Relaxed crystal structures

Mn2CrAl (Fm-3m), relaxed in r2SCAN:
{"group": "Fm-3m", "cell": {"a": 6.139}, "sites": [["Al", "4a", 0, 0, 0], ["Cr", "4b", 0.5, 0.5, 0.5], ["Mn", "8c", 0.25, 0.25, 0.25]]}
